Relaxed surfaces of KMoO3 (Pm-3m)

Miller indices refer to the conventional cell with roughly a = 3.9 Å. A slab's termination, or an adsorbate's site, needn't be the most stable one. Unless it was free, the lattice is the bulk crystal's, which may come from another functional.

A (211) slab (7 K, 7 Mo and 21 O atoms), relaxed in r2SCAN with the first 13 atoms held:
35
Lattice="5.5397 0 0 0 6.7847 0 0 0 26.7543" pbc="T T F"
Mo 0 1.131 11.778
K 0 4.523 11.778
O 2.77 4.523 11.778
O 1.385 0 12.578
O 4.155 0 12.578
O 0 2.262 13.377
K 2.77 2.262 13.377
Mo 2.77 5.654 13.377
O 1.385 4.523 14.177
O 4.155 4.523 14.177
K 0 0 14.976
O 2.77 0 14.976
Mo 0 3.392 14.976
O 0.001 6.245 7.169
K 0.003 2.13 8.063
O 2.771 2.262 8.633
Mo 0.001 5.546 8.749
O 1.406 4.512 9.177
O 4.137 4.511 9.178
O 0.001 0.069 10.006
Mo 2.771 3.219 10.132
K 2.77 6.757 10.197
O 1.384 2.251 10.951
O 4.158 2.251 10.951
O 1.384 2.273 15.804
O 4.158 2.273 15.804
Mo 2.771 1.305 16.622
K 2.77 4.551 16.558
O 0.001 4.454 16.748
O 1.406 0.011 17.578
O 4.137 0.012 17.576
Mo 0.001 5.762 18.006
O 2.771 2.261 18.122
K 0.003 2.393 18.692
O 0.001 5.063 19.585

A (100) slab (3 K, 3 Mo and 9 O atoms), relaxed in r2SCAN with the first 5 atoms held:
15
Lattice="3.9172 0 0 0 3.9172 0 0 0 25.3529" pbc="T T F"
K 0 0 11.697
O 1.959 1.959 11.697
O 1.959 0 13.656
O 0 1.959 13.656
Mo 1.959 1.959 13.656
K 0 0 7.717
O 1.959 1.959 7.882
O 1.959 0 9.749
O 0 1.959 9.749
Mo 1.959 1.959 9.69
K 0 0 15.64
O 1.959 1.959 15.663
Mo 1.959 1.959 17.507
O 1.959 0 17.672
O 0 1.959 17.672

A (210) slab (12 K, 12 Mo and 36 O atoms, net moment 0.2 μB), relaxed in r2SCAN with the first 24 atoms held:
60
Lattice="7.8344 0 0 0 8.7591 0 0 0 26.0709" pbc="T T F"
K 0 1.752 11.284
K 3.917 1.752 11.284
O 1.959 6.131 11.284
O 5.876 6.131 11.284
O 1.959 0 12.16
O 5.876 0 12.16
O 0 4.38 12.16
Mo 1.959 4.38 12.16
O 3.917 4.38 12.16
Mo 5.876 4.38 12.16
O 1.959 2.628 13.035
O 5.876 2.628 13.035
K 0 7.007 13.035
K 3.917 7.007 13.035
O 0 0.876 13.911
Mo 1.959 0.876 13.911
O 3.917 0.876 13.911
Mo 5.876 0.876 13.911
O 1.959 5.255 13.911
O 5.876 5.255 13.911
K 0 3.504 14.787
K 3.917 3.504 14.787
O 1.959 7.883 14.787
O 5.876 7.883 14.787
O 1.923 3.394 7.117
K 0.032 8.541 7.653
O 7.684 2.594 8.491
Mo 2.027 2.62 8.646
O 4.021 2.678 8.556
O 5.95 7.001 8.749
O 1.886 7.038 8.753
Mo 5.87 2.488 8.866
K 3.877 5.388 9.15
O 1.946 0.88 9.313
O 5.844 0.799 9.435
K 0.035 5.269 9.371
O 1.958 3.599 10.25
O 5.879 3.587 10.323
Mo 1.965 7.813 10.345
Mo 5.865 7.752 10.364
O 3.918 7.851 10.417
O 7.828 7.903 10.435
O 3.911 6.111 15.636
O 1.962 1.668 15.748
O 0.001 6.164 15.654
Mo 5.882 6.202 15.725
Mo 1.947 6.262 15.707
O 5.875 1.656 15.821
O 1.927 4.457 16.636
K 3.952 8.746 16.7
O 5.863 4.376 16.758
K 7.794 8.627 16.921
Mo 1.953 2.767 17.205
O 2.033 7.014 17.322
O 5.804 6.976 17.318
Mo 5.944 2.635 17.425
O 0.104 2.577 17.515
O 3.766 2.661 17.58
K 3.949 5.473 18.418
O 5.84 1.861 18.954

A (110) slab (4 K, 4 Mo and 12 O atoms), relaxed in r2SCAN with the first 8 atoms held:
20
Lattice="3.9172 0 0 0 5.5397 0 0 0 26.6394" pbc="T T F"
K 0 0 11.935
O 0 2.77 11.935
Mo 1.959 2.77 11.935
O 1.959 1.385 13.32
O 1.959 4.155 13.32
O 0 0 14.705
Mo 1.959 0 14.705
K 0 2.77 14.705
O 1.959 4.993 7.617
K 0 2.867 8.781
O 0 0.063 9.289
Mo 1.959 5.514 9.266
O 1.959 1.56 10.324
O 1.959 4.165 10.511
O 1.959 1.396 16.129
O 1.959 4.33 16.316
Mo 1.959 2.744 17.373
O 0 2.833 17.351
K 0 0.097 17.858
O 1.959 2.223 19.023

A (310) slab (9 K, 9 Mo and 27 O atoms, net moment 1.4 μB), relaxed in r2SCAN with the first 18 atoms held:
45
Lattice="3.9172 0 0 0 12.3872 0 0 0 26.7085" pbc="T T F"
K 0 1.239 11.496
O 0 7.432 11.496
Mo 1.959 7.432 11.496
O 1.959 5.574 12.116
O 1.959 11.768 12.116
O 0 3.716 12.735
Mo 1.959 3.716 12.735
K 0 9.91 12.735
O 1.959 1.858 13.354
O 1.959 8.052 13.354
O 0 0 13.974
Mo 1.959 0 13.974
K 0 6.194 13.974
O 1.959 4.336 14.593
O 1.959 10.529 14.593
K 0 2.477 15.212
O 0 8.671 15.212
Mo 1.959 8.671 15.212
O 1.959 3.178 7.568
K 0 12.196 7.735
O 1.959 10.474 8.505
K 0 8.551 8.901
O 0 2.348 9.13
Mo 1.959 2.391 9.097
O 1.959 0.554 9.397
O 1.959 6.928 9.751
K 0 5.068 10.059
Mo 1.959 11.039 10.232
O 0 11.118 10.273
O 1.959 3.238 10.762
O 1.959 9.305 10.946
O 1.959 0.604 15.895
O 1.959 6.868 15.865
O 0 4.977 16.431
K 0 11.163 16.426
Mo 1.959 5.019 16.577
O 1.959 3.109 17.121
O 1.959 9.302 17.228
Mo 1.959 1.323 17.571
O 0 1.318 17.721
K 0 7.36 17.904
O 1.959 5.612 18.214
O 1.959 12.026 18.607
Mo 1.959 10.203 18.841
O 0 10.039 19.069
